Relaxed point defects in HfK2Te3 (C2/m)

Each is one defect in a periodic cell, named by the atoms that it adds and removes. Nearby atoms may have rearranged, and its site needn't be the most stable one. Unless it was free, the lattice is the bulk crystal's, which may come from another functional.

One Te vacancy (Hf8K16Te23, charge +2), loosely relaxed in r2SCAN+rVV10:
47
Lattice="-6.4403 -6.6756 8.0455 -6.4403 6.6756 8.0455 -8.9547 -6.6756 -8.0002" pbc="T T T"
K -6.484 -4.569 -4.098
K -10.246 -6.636 -4.032
Te -9.152 -4.141 -1.661
Te -5.293 -2.535 -1.668
Te -12.448 -6.648 -1.598
Te -13.081 -2.526 -1.593
Te -13.19 -10.537 -1.104
Hf -11.13 -8.817 -0.219
Hf -11.533 -4.361 -0.009
Hf -7.679 -2.265 -0.011
K -7.67 -6.62 0.091
Hf -15.431 -2.373 0.128
K -3.907 0.011 0.087
K -15.26 -6.95 0.177
Te -10.668 -6.726 1.623
Te -14.484 0.015 1.589
Te -6.795 0.001 1.639
Te -13.921 -4.207 1.723
Te -6.208 -4.088 1.692
Te -10.071 -2.534 1.651
K -12.705 -1.946 3.945
K -16.62 -4.689 4.018
K -8.988 -4.728 3.951
K -5.142 -2.017 4.101
K -9.011 0.004 4.059
K -5.177 1.959 4.055
K -12.697 -6.51 4.221
K -16.959 -8.612 4.259
Te -15.381 -2.464 6.235
Te -7.545 -6.86 6.335
Te -7.977 -2.586 6.345
Te -11.725 -4.107 6.413
Te -15.081 -6.664 6.454
Te -11.258 0.037 6.46
Te -7.853 2.408 6.468
Hf -6.765 -4.725 7.829
K -18.006 -6.654 8.029
Hf -14.069 -4.437 8.09
Hf -10.321 -2.2 8.052
Hf -10.276 2.264 8.059
Te -16.542 -4.096 9.63
Te -8.737 -4.078 9.742
Te -12.661 -2.539 9.75
Te -9.311 0.006 9.667
Te -8.846 4.152 9.749
K -11.638 0.035 12.031
K -15.46 -2.143 12.071

One Te vacancy (Hf8K16Te23, charge +1, atomic moments summing to 0.6 μB), relaxed in r2SCAN+rVV10:
47
Lattice="-6.4403 -6.6756 8.0455 -6.4403 6.6756 8.0455 -8.9547 -6.6756 -8.0002" pbc="T T T"
K -6.478 -4.573 -4.11
K -10.243 -6.658 -4.034
Te -9.142 -4.141 -1.658
Te -5.282 -2.528 -1.675
Te -12.455 -6.626 -1.617
Te -13.079 -2.521 -1.616
Te -13.222 -10.493 -1.009
Hf -11.134 -8.805 -0.221
Hf -11.554 -4.355 -0.018
Hf -7.677 -2.276 0.01
K -7.686 -6.623 0.082
Hf -15.424 -2.335 0.127
K -3.89 0.009 0.088
K -15.243 -6.955 0.179
Te -10.676 -6.724 1.63
Te -14.483 0.001 1.597
Te -6.783 -0.007 1.635
Te -13.919 -4.206 1.718
Te -6.213 -4.103 1.693
Te -10.077 -2.524 1.653
K -16.602 -4.683 4.007
K -8.99 -4.721 3.961
K -12.712 -1.964 3.96
K -5.179 1.976 4.022
K -5.13 -2.04 4.122
K -9.015 0.013 4.057
K -12.696 -6.513 4.23
K -16.946 -8.612 4.262
Te -15.378 -2.478 6.233
Te -7.539 -6.877 6.321
Te -7.975 -2.538 6.321
Te -11.713 -4.131 6.423
Te -15.083 -6.673 6.457
Te -11.268 0.032 6.473
Te -7.845 2.398 6.463
Hf -6.805 -4.715 7.835
K -18.02 -6.645 8.018
Hf -10.294 -2.223 8.038
Hf -10.246 2.272 8.037
Hf -14.09 -4.429 8.1
Te -16.537 -4.129 9.642
Te -12.67 -2.516 9.725
Te -9.301 0.006 9.665
Te -8.752 -4.077 9.775
Te -8.863 4.148 9.754
K -11.642 0.024 12.016
K -15.45 -2.154 12.055

One Hf vacancy (Hf7K16Te24, charge -4), relaxed in r2SCAN+rVV10:
47
Lattice="-6.4403 -6.6756 8.0455 -6.4403 6.6756 8.0455 -8.9547 -6.6756 -8.0002" pbc="T T T"
K -10.324 -6.597 -4.084
K -6.483 -4.732 -4.02
Te -12.756 -10.748 -1.819
Te -9.162 -4.08 -1.652
Te -5.304 -2.504 -1.655
Te -12.47 -6.649 -1.577
Te -12.982 -2.566 -1.612
Hf -11.666 -9.003 0.014
K -7.697 -6.578 0.025
Hf -7.695 -2.236 0.02
Hf -11.567 -4.444 0.1
K -3.748 0.034 0.064
Te -10.505 -6.639 1.627
Te -6.751 0.03 1.615
Te -13.94 -4.301 1.66
Te -6.221 -4.075 1.687
Te -10.087 -2.505 1.694
Te -14.381 -0.251 1.779
Te -13.725 -9.072 1.852
K -16.56 -8.616 3.96
K -16.57 -4.616 4.034
K -9.103 0.048 3.997
K -5.255 2.054 4.044
K -12.735 -6.638 4.082
K -8.915 -4.735 4.062
K -12.787 -2.134 4.071
K -5.275 -1.941 4.129
Te -8.116 -2.387 6.223
Te -7.446 -6.922 6.299
Te -11.726 -4.208 6.439
Te -15.504 -2.438 6.415
Te -7.887 2.373 6.414
Te -15.079 -6.644 6.468
Te -11.334 0.04 6.46
K -18.079 -6.647 8.016
K -6.438 -0.207 8.038
Hf -10.257 2.234 7.976
Hf -6.44 4.532 8.041
Hf -14.134 -4.299 8.062
Hf -10.17 -2.321 8.069
Te -16.542 -4.208 9.683
Te -12.769 -2.44 9.718
Te -9.355 0.032 9.657
Te -8.85 4.111 9.695
Te -9.068 -4.063 9.898
K -15.482 -2.133 12.056
K -11.506 0.068 12.159

One Hf vacancy (Hf7K16Te24, charge -3, atomic moments summing to 0.6 μB), relaxed in r2SCAN+rVV10:
47
Lattice="-6.4403 -6.6756 8.0455 -6.4403 6.6756 8.0455 -8.9547 -6.6756 -8.0002" pbc="T T T"
K -10.326 -6.607 -4.069
K -6.475 -4.732 -4.019
Te -12.753 -10.713 -1.772
Te -5.311 -2.506 -1.658
Te -12.464 -6.649 -1.56
Te -9.16 -4.098 -1.647
Te -12.974 -2.555 -1.618
K -7.695 -6.613 0.028
Hf -7.694 -2.253 0.022
Hf -11.639 -8.96 0.073
Hf -11.563 -4.426 0.083
Te -10.509 -6.636 1.64
Te -6.739 0.017 1.612
Te -13.936 -4.276 1.665
Te -6.222 -4.094 1.687
Te -10.085 -2.506 1.695
Te -13.759 -9.093 1.833
Te -14.411 -0.228 1.766
K -16.574 -8.616 3.982
K -16.57 -4.638 4.007
K -9.088 0.034 4.001
K -12.747 -6.642 4.083
K -8.92 -4.737 4.055
K -12.796 -2.109 4.058
K -5.255 -1.941 4.108
K -5.258 2.029 4.077
Te -8.076 -2.417 6.243
Te -7.427 -6.901 6.306
Te -11.737 -4.196 6.415
Te -15.545 -2.483 6.425
Te -11.332 0.042 6.446
Te -7.894 2.39 6.412
Te -15.092 -6.657 6.471
K -18.078 -6.64 8.045
Hf -10.192 -2.276 8
K -6.439 -0.17 8.041
Hf -10.262 2.251 7.992
Hf -6.447 4.52 8.03
K -10.193 -6.639 8.084
Hf -14.133 -4.348 8.062
Te -9.363 0.029 9.64
Te -16.529 -4.196 9.707
Te -12.72 -2.488 9.709
Te -8.858 4.12 9.697
Te -9.074 -4.027 9.855
K -15.469 -2.116 12.067
K -11.503 0.061 12.149

One interstitial Te atom (Hf8K16Te25, charge -2), loosely relaxed in r2SCAN+rVV10:
49
Lattice="-6.4403 -6.6756 8.0455 -6.4403 6.6756 8.0455 -8.9547 -6.6756 -8.0002" pbc="T T T"
K -10.256 -6.585 -4.049
K -6.352 -4.706 -4.011
Te -13.25 -2.678 -1.837
Te -9.302 -3.998 -1.74
Te -12.776 -10.679 -1.606
Te -12.378 -6.781 -1.491
Te -5.527 -2.552 -1.511
K -7.788 -6.485 -0.236
Hf -11.674 -4.368 -0.093
Hf -15.077 -11.004 -0.035
Hf -7.915 -2.177 0.049
K -15.342 -6.682 0.115
Hf -11.065 -8.92 0.382
Te -10.278 -2.428 1.632
Te -14.362 -0.014 1.588
Te -10.722 -6.311 1.688
Te -14.034 -4.063 1.69
Te -6.383 -4.147 1.688
Te -6.765 -0.081 1.651
Te -13.695 -9.144 1.758
K -16.68 -8.499 4.006
K -16.746 -4.649 4.019
K -8.977 -4.536 4
K -5.051 -2.092 3.977
K -12.85 -1.955 4.034
K -9.059 -0.063 4.005
K -12.919 -6.584 4.068
K -5.5 1.561 4.36
K -9.497 -8.321 4.795
Te -11.672 -4.128 6.292
Te -15.491 -2.555 6.298
Te -7.667 -2.459 6.262
Te -8.045 2.533 6.444
Te -15.073 -6.588 6.496
Te -7.293 -6.543 6.46
Te -11.227 -0.019 6.481
K -18.178 -6.886 7.572
Hf -10.057 -2.329 7.887
Hf -6.485 4.44 8.02
Hf -10.403 2.271 8.127
K -10.264 -6.477 8.183
Hf -14.147 -4.272 8.322
Te -16.802 -4.812 9.58
Te -8.409 -4.012 9.629
Te -9.367 0.043 9.65
Te -8.902 4.216 9.69
Te -11.873 -3.149 9.776
Te -14.949 -2.092 9.937
K -12.016 -0.321 11.665

One interstitial Te atom (Hf8K16Te25, charge -1, atomic moments summing to 0.6 μB), relaxed in r2SCAN+rVV10:
49
Lattice="-6.4403 -6.6756 8.0455 -6.4403 6.6756 8.0455 -8.9547 -6.6756 -8.0002" pbc="T T T"
K -10.198 -6.607 -4.028
K -6.346 -4.673 -3.991
Te -13.232 -2.814 -1.825
Te -12.88 -10.685 -1.636
Te -9.177 -4.173 -1.649
Te -12.377 -6.79 -1.512
Te -5.483 -2.558 -1.521
Hf -11.604 -4.421 -0.067
K -15.333 -6.576 0.002
Hf -7.867 -2.245 0.048
Hf -15.16 -10.962 0.054
Hf -11.22 -8.986 0.295
Te -10.272 -2.397 1.59
Te -6.771 -0.051 1.622
Te -14.311 0.01 1.6
Te -10.601 -6.43 1.678
Te -13.971 -4.066 1.699
Te -6.304 -4.136 1.718
Te -13.773 -9.11 1.778
K -16.604 -8.647 4.016
K -12.922 -6.517 3.992
K -8.969 -4.451 3.97
K -5.059 -2.004 3.983
K -9.009 0.074 4.025
K -5.324 1.753 4.012
K -16.689 -4.647 4.055
K -12.817 -1.959 4.066
K -9.564 -7.905 4.881
Te -11.66 -4.177 6.337
Te -7.688 -2.434 6.287
Te -15.058 -6.672 6.444
Te -15.494 -2.537 6.385
Te -8.04 2.674 6.355
Te -7.214 -6.508 6.515
Te -11.219 0.032 6.455
K -18.257 -6.964 7.35
Hf -10.087 -2.269 7.86
Hf -6.465 4.448 8.043
Hf -10.33 2.291 8.103
K -10.257 -6.58 8.159
K -14.081 -0.077 8.176
Hf -14.214 -4.348 8.254
Te -16.953 -5.011 9.362
Te -8.62 -4.064 9.643
Te -12.233 -2.657 9.619
Te -9.285 0.038 9.622
Te -8.835 4.198 9.725
Te -15.442 -2.712 10.259
K -11.71 -0.108 11.903

One interstitial K atom (Hf8K17Te24, charge +1), relaxed in r2SCAN+rVV10:
49
Lattice="-6.4403 -6.6756 8.0455 -6.4403 6.6756 8.0455 -8.9547 -6.6756 -8.0002" pbc="T T T"
K -10.333 -6.676 -4.015
K -6.443 -4.73 -4.022
Te -9.217 -4.121 -1.667
Te -5.402 -2.545 -1.682
Te -12.982 -10.735 -1.578
Te -12.983 -2.622 -1.573
Te -12.491 -6.676 -1.494
Hf -7.776 -2.222 -0.013
Hf -15.391 -11.061 0.051
Hf -11.516 -8.924 0.07
K -15.418 -6.675 0.108
Hf -11.514 -4.433 0.068
Hf -15.39 -2.29 0.06
K -11.581 0.003 0.075
Te -6.214 -4.025 1.597
Te -14.502 0.002 1.629
Te -6.741 0.001 1.551
Te -13.923 -9.204 1.723
Te -10.495 -6.678 1.689
Te -13.92 -4.148 1.729
Te -10.088 -2.506 1.699
K -7.327 -6.665 3.006
K -16.616 -8.7 3.948
K -12.88 -6.681 4.022
K -16.62 -4.654 3.95
K -5.146 -1.966 4.026
K -12.882 -1.939 4.024
K -8.929 -0.004 3.995
K -5.147 1.97 4.02
K -9.347 -4.493 4.242
Te -15.177 -6.676 6.405
Te -7.338 -6.677 6.373
Te -11.843 -4.126 6.367
Te -15.661 -2.554 6.375
Te -7.868 -2.502 6.39
Te -11.168 0.001 6.379
Te -7.863 2.503 6.392
K -14.12 0 7.782
K -10.293 -6.674 7.957
Hf -14.215 -4.454 8.025
Hf -10.29 -2.276 7.999
Hf -10.288 2.281 7.99
Te -12.664 -2.643 9.642
Te -9.458 0.002 9.639
Te -16.525 -4.167 9.745
Te -8.848 -4.16 9.661
Te -8.848 4.162 9.661
K -15.777 -2.186 12.287
K -10.948 -0.008 12.581

One interstitial Hf atom (Hf9K16Te24, charge +4), relaxed in r2SCAN+rVV10:
49
Lattice="-6.4403 -6.6756 8.0455 -6.4403 6.6756 8.0455 -8.9547 -6.6756 -8.0002" pbc="T T T"
K -10.233 -6.869 -4.044
K -6.448 -4.716 -3.922
Te -9.211 -4.251 -1.691
Te -12.924 -10.817 -1.592
Te -12.509 -6.671 -1.589
Te -5.451 -2.535 -1.555
Te -12.913 -2.412 -1.629
Hf -11.684 -8.794 0.026
Hf -11.617 -4.398 0.038
Hf -7.873 -2.491 -0.05
Hf -15.244 -2.121 -0.012
Hf -15.277 -11.104 0.055
K -7.774 -6.708 0.134
K -11.479 0.055 0.145
K -3.854 -0.052 0.164
Te -10.689 -6.623 1.647
Te -13.97 -4.112 1.637
Te -13.928 -9.168 1.735
Te -6.287 -4.148 1.729
Te -10.128 -2.592 1.688
Te -14.385 -0.013 1.657
Te -6.813 0.141 1.844
Hf -7.715 2.391 3.065
K -16.623 -8.609 4.044
K -13.005 -6.566 3.988
K -8.934 -4.694 4.024
K -5.064 -2.011 4.033
K -4.489 2.037 4.036
K -16.727 -4.693 4.051
K -12.913 -2.069 4.089
K -9.201 -0.566 4.157
K -9.522 -8.203 4.381
Te -7.846 2.514 5.82
Te -11.649 -4.198 6.441
Te -7.766 -2.553 6.377
Te -7.39 -6.626 6.476
Te -15.628 -2.531 6.454
Te -11.339 -0.091 6.53
Te -15.064 -6.713 6.584
Hf -14.077 -4.395 7.795
K -6.502 0.123 7.937
Hf -10.038 -2.273 8.004
Hf -10.504 2.186 8.082
Te -8.733 3.958 9.434
Te -9.358 -0.012 9.629
Te -8.695 -4.135 9.693
Te -16.499 -4.02 9.842
Te -12.611 -2.516 9.795
K -11.543 0.048 12.15

One interstitial Hf atom (Hf9K16Te24, charge +3, atomic moments summing to 0.7 μB), loosely relaxed in r2SCAN+rVV10:
49
Lattice="-6.4403 -6.6756 8.0455 -6.4403 6.6756 8.0455 -8.9547 -6.6756 -8.0002" pbc="T T T"
K -10.222 -6.877 -4.035
K -6.468 -4.711 -3.939
Te -9.212 -4.23 -1.691
Te -12.934 -10.823 -1.589
Te -12.489 -6.675 -1.586
Te -5.434 -2.542 -1.569
Te -12.898 -2.416 -1.631
Hf -7.867 -2.431 -0.073
Hf -15.265 -2.156 -0.059
Hf -11.633 -8.821 0.004
Hf -11.604 -4.4 0.047
Hf -15.285 -11.096 0.072
K -7.78 -6.703 0.109
K -3.851 -0.036 0.13
K -11.477 0.052 0.14
Te -10.684 -6.627 1.648
Te -13.975 -4.116 1.624
Te -14.397 -0.029 1.634
Te -13.927 -9.158 1.712
Te -6.311 -4.146 1.739
Te -10.121 -2.592 1.691
Te -6.766 0.072 1.848
Hf -7.699 2.379 2.992
K -16.607 -8.601 4.029
K -12.989 -6.557 4.011
K -8.974 -4.696 4.045
K -4.502 2.033 4.037
K -16.719 -4.688 4.056
K -12.923 -2.075 4.102
K -5.074 -2.021 4.053
K -9.184 -0.54 4.152
K -9.5 -8.227 4.363
Te -7.791 2.531 5.804
Te -11.664 -4.185 6.449
Te -7.786 -2.563 6.375
Te -7.383 -6.621 6.465
Te -15.632 -2.539 6.464
Te -11.33 -0.072 6.524
Te -15.072 -6.706 6.565
K -6.5 0.109 7.917
Hf -14.091 -4.395 7.969
Hf -10.082 -2.297 7.987
Hf -10.522 2.188 8.119
Te -8.746 3.974 9.44
Te -9.347 -0.007 9.617
Te -8.702 -4.141 9.698
Te -12.585 -2.445 9.82
Te -16.585 -4.052 9.91
K -11.536 0.057 12.142

Te in place of one K atom (Hf8K15Te25, charge +1), relaxed in r2SCAN+rVV10:
48
Lattice="-6.4403 -6.6756 8.0455 -6.4403 6.6756 8.0455 -8.9547 -6.6756 -8.0002" pbc="T T T"
Te -11.49 -6.681 -4.599
K -6.573 -4.726 -3.951
Te -12.901 -10.841 -1.681
Te -12.9 -2.516 -1.68
Te -12.191 -6.669 -1.613
Te -9.121 -4.078 -1.606
Te -5.339 -2.575 -1.637
Hf -15.212 -11.174 -0.012
K -15.253 -6.672 -0.036
K -7.772 -6.671 0.046
Hf -15.215 -2.191 -0.012
Hf -11.428 -9.033 0.072
Hf -11.428 -4.318 0.073
Hf -7.706 -2.24 0.06
K -11.519 -0.005 0.096
Te -13.863 -9.232 1.649
Te -10.654 -6.675 1.636
Te -13.862 -4.125 1.656
Te -14.475 -0.005 1.667
Te -6.757 0.004 1.661
Te -6.232 -4.15 1.756
Te -10.057 -2.513 1.786
K -16.643 -8.693 4.018
K -16.642 -4.659 4.019
K -12.872 -6.677 4.065
K -9.022 -4.7 4.106
K -13.011 -1.959 4.094
K -5.294 -1.967 4.146
K -9.013 -0.002 4.113
K -5.287 1.978 4.135
Te -7.326 -6.68 6.387
Te -11.778 -4.104 6.412
Te -15.561 -2.591 6.435
Te -15.086 -6.676 6.494
Te -11.316 -0.004 6.483
Te -7.959 -2.589 6.582
Te -7.954 2.579 6.558
K -10.325 -6.678 7.994
Hf -14.149 -4.435 8.094
Hf -10.429 -2.211 8.087
Hf -10.417 2.215 8.078
Te -8.705 -4.214 9.644
Te -9.277 0.001 9.625
Te -8.702 4.203 9.64
Te -16.498 -4.164 9.828
Te -12.682 -2.521 9.8
K -11.512 -0.004 12.044
K -15.467 -1.98 12.148

Te in place of one K atom (Hf8K15Te25, charge +3), relaxed in r2SCAN+rVV10:
48
Lattice="-6.4403 -6.6756 8.0455 -6.4403 6.6756 8.0455 -8.9547 -6.6756 -8.0002" pbc="T T T"
K -6.452 -4.616 -4.003
K -10.369 -6.67 -3.944
Te -5.293 -2.532 -1.659
Te -13.035 -10.838 -1.569
Te -9.175 -4.17 -1.64
Te -13.032 -2.516 -1.572
Te -12.751 -6.678 -1.476
Hf -11.486 -8.976 0.024
K -7.707 -6.672 0.036
Hf -11.483 -4.38 0.021
Hf -7.711 -2.259 0.04
K -11.521 -0.001 0.041
K -3.89 0.002 0.023
Te -14.109 -9.004 1.57
Te -10.628 -6.675 1.593
Te -14.106 -4.349 1.569
Te -6.802 0 1.636
Te -6.225 -4.171 1.702
Te -10.123 -2.543 1.717
Te -14.419 0.001 1.731
K -12.896 -2.064 4.044
K -5.111 -2.005 3.989
K -9.071 0.003 4.018
K -5.118 2 3.991
K -16.74 -8.674 4.122
K -12.791 -6.676 4.083
K -16.743 -4.674 4.122
K -8.955 -4.621 4.058
Te -7.431 -6.677 6.371
Te -11.731 -4.141 6.387
Te -15.62 -2.503 6.405
Te -15.049 -6.675 6.479
Te -7.752 -2.334 6.53
Te -11.229 0 6.516
Te -7.752 2.336 6.527
Hf -6.457 -4.54 8.052
Hf -14.149 -4.416 8.081
Hf -10.371 -2.31 8.067
Te -6.459 0 8.059
Hf -10.369 2.314 8.064
Hf -6.452 4.538 8.055
Te -9.09 0.002 9.57
Te -8.823 -4.16 9.683
Te -12.67 -2.503 9.744
Te -8.82 4.16 9.681
Te -16.56 -4.135 9.761
K -11.473 -0.006 12.049
K -15.398 -2.056 12.103

Te in place of one K atom (Hf8K15Te25, charge -1), loosely relaxed in r2SCAN+rVV10:
48
Lattice="-6.4403 -6.6756 8.0455 -6.4403 6.6756 8.0455 -8.9547 -6.6756 -8.0002" pbc="T T T"
Te -10.251 -6.666 -3.983
K -6.822 -4.753 -3.897
Te -5.362 -2.507 -1.672
Te -12.975 -10.818 -1.6
Te -12.073 -6.671 -1.582
Te -12.976 -2.53 -1.598
Te -9.146 -3.983 -1.459
K -15.223 -6.671 -0.163
K -7.788 -6.678 -0.002
K -3.76 0.007 0.026
Hf -7.662 -2.21 0.142
Hf -11.466 -9.03 0.154
Hf -11.468 -4.319 0.152
K -11.717 0 0.23
Te -13.963 -9.205 1.671
Te -10.663 -6.675 1.743
Te -6.185 -4.165 1.699
Te -13.964 -4.143 1.671
Te -14.865 0.002 1.655
Te -6.642 0.003 1.731
Te -10.093 -2.468 1.845
K -4.726 -1.919 3.924
K -4.728 1.927 3.925
K -8.994 -4.712 4.032
K -8.992 0.004 4.036
K -16.688 -8.722 4.056
K -12.953 -6.678 4.125
K -16.696 -4.623 4.059
K -13.256 -1.923 4.147
Te -7.894 -2.472 6.228
Te -7.893 2.476 6.229
Te -7.323 -6.67 6.329
Te -11.343 -0.001 6.341
Te -11.801 -4.165 6.369
Te -15.183 -6.672 6.595
Te -15.589 -2.696 6.583
Hf -6.519 -4.318 7.917
Hf -10.327 -2.212 7.935
Hf -10.325 2.215 7.928
Hf -6.516 4.326 7.923
Hf -14.097 -4.463 8.182
Te -8.835 -3.979 9.536
Te -9.243 0 9.519
Te -8.843 3.988 9.529
Te -12.626 -2.507 9.746
Te -16.53 -4.2 9.885
K -11.472 0.007 11.991
K -15.433 -1.959 12.084

Te in place of one K atom (Hf8K15Te25, charge -3), relaxed in r2SCAN+rVV10:
48
Lattice="-6.4403 -6.6756 8.0455 -6.4403 6.6756 8.0455 -8.9547 -6.6756 -8.0002" pbc="T T T"
K -10.247 -6.464 -3.987
K -6.666 -4.575 -3.912
Te -12.951 -10.862 -1.747
Te -5.366 -2.484 -1.637
Te -12.487 -6.672 -1.531
Te -9.234 -4.03 -1.458
Te -13.081 -2.696 -1.452
Hf -11.515 -9.003 -0.043
K -7.753 -6.65 0.065
Hf -15.419 -2.32 0.118
K -15.402 -6.748 0.191
Hf -11.528 -4.427 0.167
Hf -7.656 -2.233 0.196
Te -13.855 -9.362 1.517
Te -14.453 0.01 1.599
Te -10.675 -6.764 1.724
Te -13.982 -4.177 1.828
Te -6.208 -4.189 1.774
Te -10.107 -2.485 1.834
Te -6.609 0.058 1.767
K -13.288 -6.976 3.91
K -4.907 2.094 3.945
K -8.993 -4.777 4.034
K -12.868 -1.969 4.033
K -5.109 -1.971 4.05
K -8.996 0.072 4.03
Te -16.679 -8.084 4.067
K -16.69 -4.787 4.055
Te -7.876 -2.479 6.227
Te -7.314 -6.761 6.346
Te -11.77 -4.204 6.301
Te -11.379 0.066 6.3
Te -15.552 -2.513 6.361
Te -7.89 2.489 6.403
Te -14.951 -6.673 6.724
K -17.979 -6.753 7.925
Hf -6.461 -4.415 7.897
Hf -10.329 -2.233 7.873
K -10.222 -6.639 8.026
Hf -10.331 2.271 8.027
Hf -14.093 -4.408 8.075
Te -9.48 0.004 9.383
Te -8.738 -3.993 9.549
Te -16.531 -4.193 9.71
Te -12.617 -2.489 9.696
Te -8.868 4.162 9.75
K -15.438 -2.053 12.079
K -11.13 -0.308 12.21

Te in place of one K atom (Hf8K15Te25, charge +2, atomic moments summing to 0.6 μB), relaxed in r2SCAN+rVV10:
48
Lattice="-6.4403 -6.6756 8.0455 -6.4403 6.6756 8.0455 -8.9547 -6.6756 -8.0002" pbc="T T T"
K -10.278 -6.677 -4.013
K -6.443 -4.594 -4.032
Te -9.138 -4.15 -1.676
Te -13.027 -10.835 -1.582
Te -12.502 -6.676 -1.564
Te -5.299 -2.553 -1.636
Te -13.031 -2.521 -1.581
Hf -11.451 -8.929 -0.022
K -7.707 -6.673 0.031
Hf -11.449 -4.426 -0.026
Hf -7.709 -2.26 0.033
K -3.905 0.003 0.033
Te -14.068 -8.981 1.536
Te -14.071 -4.372 1.53
Te -10.594 -6.676 1.632
Te -6.801 0.001 1.634
Te -6.273 -4.148 1.74
Te -10.118 -2.556 1.698
Te -14.382 0.002 1.694
K -12.887 -2.084 4.011
K -5.113 -1.975 4.031
K -9.068 -0.001 4.008
K -5.113 1.977 4.024
K -16.742 -8.65 4.082
K -12.783 -6.676 4.095
K -16.743 -4.698 4.078
K -8.97 -4.593 4.096
Te -7.47 -6.677 6.408
Te -11.737 -4.12 6.407
Te -15.58 -2.525 6.368
Te -15.052 -6.676 6.47
Te -11.256 -0.001 6.474
Te -7.785 -2.304 6.571
Te -7.783 2.304 6.575
Hf -6.449 -4.508 8.05
K -17.947 -6.68 8.069
Hf -14.145 -4.415 8.072
Hf -10.404 -2.251 8.132
Te -6.447 -0.003 8.052
Hf -10.405 2.253 8.128
Hf -6.45 4.51 8.055
Te -8.824 -4.156 9.687
Te -16.558 -4.125 9.741
Te -9.351 0.001 9.666
Te -8.827 4.158 9.687
Te -12.718 -2.524 9.78
K -15.411 -2.087 12.137
K -11.577 0.004 12.116

Te in place of one K atom (Hf8K15Te25, charge -2, atomic moments summing to 0.6 μB), loosely relaxed in r2SCAN+rVV10:
48
Lattice="-6.4403 -6.6756 8.0455 -6.4403 6.6756 8.0455 -8.9547 -6.6756 -8.0002" pbc="T T T"
Te -10.248 -6.672 -3.986
K -6.85 -4.77 -3.901
Te -5.375 -2.517 -1.677
Te -12.961 -10.812 -1.605
Te -12.964 -2.544 -1.606
Te -12.16 -6.676 -1.526
Te -9.155 -4.001 -1.436
K -7.762 -6.68 0.01
Hf -11.511 -8.969 0.149
Hf -7.681 -2.22 0.147
Hf -11.494 -4.374 0.162
K -11.68 0.002 0.196
Te -14.777 0.004 1.598
Te -13.98 -9.21 1.678
Te -6.172 -4.155 1.704
Te -13.975 -4.127 1.679
Te -6.653 0.001 1.727
Te -10.595 -6.667 1.777
Te -10.11 -2.469 1.839
K -4.696 -1.901 3.928
K -4.692 1.903 3.918
K -8.994 -4.682 4.04
K -8.992 0.003 4.036
K -16.69 -8.76 4.059
K -12.943 -6.667 4.095
K -16.695 -4.592 4.054
K -13.293 -1.9 4.154
Te -7.876 -2.471 6.235
Te -7.877 2.474 6.236
Te -7.389 -6.678 6.295
Te -11.333 0.004 6.343
Te -11.816 -4.149 6.367
Te -15.161 -6.675 6.576
Te -15.604 -2.678 6.603
Hf -6.475 -4.378 7.924
Hf -10.298 -2.219 7.92
K -6.303 0.004 7.875
Hf -10.305 2.224 7.925
Hf -6.49 4.38 7.911
K -10.227 -6.667 8.055
Hf -14.128 -4.452 8.195
Te -8.826 -3.997 9.51
Te -9.264 0.002 9.54
Te -8.832 4.008 9.508
Te -12.61 -2.521 9.747
Te -16.548 -4.2 9.883
K -11.482 -0.005 12.021
K -15.432 -1.988 12.077

Te in place of one Hf atom (Hf7K16Te25, charge -2), relaxed in r2SCAN+rVV10:
48
Lattice="-6.4403 -6.6756 8.0455 -6.4403 6.6756 8.0455 -8.9547 -6.6756 -8.0002" pbc="T T T"
K -10.317 -6.572 -4.102
K -6.418 -4.717 -4.01
Te -9.163 -4.062 -1.674
Te -12.477 -6.618 -1.616
Te -13 -2.58 -1.627
Te -5.301 -2.485 -1.64
Hf -11.488 -8.986 -0.204
K -7.703 -6.546 0.002
Hf -11.523 -4.428 0.018
Hf -7.702 -2.199 0.011
K -3.754 0.092 0.13
Te -13.817 -9.278 1.577
Te -10.585 -6.687 1.584
Te -6.763 0.046 1.605
Te -13.894 -4.261 1.687
Te -6.237 -4.067 1.691
Te -10.1 -2.492 1.665
Te -14.358 -0.287 1.711
K -16.555 -8.562 3.976
K -8.966 -4.713 4.027
K -16.425 -4.62 3.962
K -9.048 -0.041 4.012
K -12.778 -6.699 4.06
K -12.732 -2.087 4.08
K -5.234 -1.888 4.06
K -5.431 2.054 4.103
Te -18.968 -3.989 5.987
Te -15.414 -2.402 6.339
Te -7.464 -6.953 6.362
Te -7.942 2.416 6.379
Te -15.072 -6.626 6.457
Te -11.728 -4.171 6.468
Te -8.022 -2.615 6.505
Te -11.252 -0.008 6.482
K -18.075 -6.595 7.935
Te -6.443 -4.675 8.048
K -6.44 -0.104 8.026
Hf -10.31 2.256 8.049
Hf -6.438 4.305 8.034
Hf -14.14 -4.301 8.054
Hf -10.354 -2.303 8.276
Te -16.545 -4.176 9.645
Te -9.351 0.061 9.68
Te -8.837 4.108 9.697
Te -12.88 -2.393 9.765
Te -9.322 -3.977 10.144
K -15.55 -2.086 12.039
K -11.514 0.071 12.155
